Relaxed structures: P63/mmc Ti3SiC2(0001) on P63/mmc Ti3AlC2(0001)

1 cell of Ti3SiC2(0001) on 1 of Ti3AlC2(0001), with [1-210] along [11-20]; the film is strained by +0.0% and +0.0% in the plane and +0.0% along its normal. The learned potential PET-MAD placed the film on the substrate, for up to three pairs of terminations. DFT then relaxed up to 6 Å on each side of the interface, with the rest of the substrate held and the rest of the film rigid, and the same atoms of each slab alone.

The interface (2 Al, 8 C, 2 Si and 12 Ti atoms), relaxed in r2SCAN+rVV10:
24
Lattice="3.0669 0 0 -1.5335 2.6561 0 0 0 48" pbc="T T F"
Al -1.53 2.655 7.075
Ti -0.001 1.77 9.314
C 1.533 0.884 10.402
Ti 3.065 0 11.683
C 0 1.771 12.971
Ti 1.534 0.885 14.05
Al 0 0 16.33
Ti 1.534 0.885 18.611
C 0.001 1.77 19.684
Ti 1.533 2.655 20.981
C 1.533 0.885 22.25
Ti 0.002 1.768 23.346
Si 3.058 0.004 25.383
Ti 0.006 1.764 27.416
C 1.533 0.883 28.512
Ti 1.532 2.653 29.791
C -0.003 1.769 31.065
Ti 1.53 0.884 32.174
Si 1.53 2.655 34.198
Ti 1.53 0.884 36.222
C -0.002 1.769 37.321
Ti 1.529 2.653 38.597
C 1.531 0.882 39.91
Ti -0.004 1.767 40.955

The strained slab of P63/mmc Ti3SiC2(0001) alone (4 C, 2 Si and 6 Ti atoms), relaxed in r2SCAN+rVV10:
12
Lattice="3.0669 0 0 -1.5335 2.6561 0 0 0 28.8" pbc="T T F"
Si 3.017 0.024 6.551
Ti 0.008 1.76 8.706
C 1.531 0.881 9.805
Ti 1.531 2.651 11.089
C -0.004 1.766 12.366
Ti 1.53 0.881 13.475
Si 1.53 2.652 15.499
Ti 1.53 0.881 17.523
C -0.003 1.766 18.622
Ti 1.528 2.65 19.898
C 1.53 0.88 21.211
Ti -0.005 1.764 22.256

The interface (2 Al, 8 C, 2 Si and 12 Ti atoms), relaxed in r2SCAN+rVV10:
24
Lattice="3.0669 0 0 -1.5335 2.6561 0 0 0 48" pbc="T T F"
Ti 1.532 0.886 6.877
C 0 1.771 7.916
Ti 3.065 0.001 9.235
C 1.535 0.886 10.513
Ti 0 1.771 11.585
Al 0 0 13.866
Ti 0 1.771 16.146
C 1.534 0.885 17.224
Ti -1.532 2.655 18.51
C 0.003 1.77 19.802
Ti 1.539 0.883 20.873
Al 3.066 0.002 23.146
Ti 1.534 0.886 25.415
C 0.002 1.771 26.492
Ti 0 0.001 27.788
C 1.534 0.887 29.061
Ti 0.002 1.771 30.159
Si 0.002 0 32.183
Ti 0.002 1.771 34.207
C 1.536 0.885 35.316
Ti 0.002 0 36.603
C 0.003 1.77 37.878
Ti 1.535 0.886 38.995
Si -0.002 0.008 41.137

The strained slab of P63/mmc Ti3SiC2(0001) alone (4 C, 2 Si and 6 Ti atoms), relaxed in r2SCAN+rVV10:
12
Lattice="3.0669 0 0 -1.5335 2.6561 0 0 0 28.8" pbc="T T F"
Ti 1.531 0.889 6.552
C 0.001 1.773 7.585
Ti 0.001 0.003 8.913
C 1.534 0.888 10.178
Ti 0.001 1.773 11.277
Si 0.001 0.002 13.301
Ti 0.001 1.773 15.326
C 1.534 0.888 16.434
Ti 0 0.003 17.721
C 0.001 1.773 18.996
Ti 1.533 0.888 20.114
Si -0.004 0.01 22.255
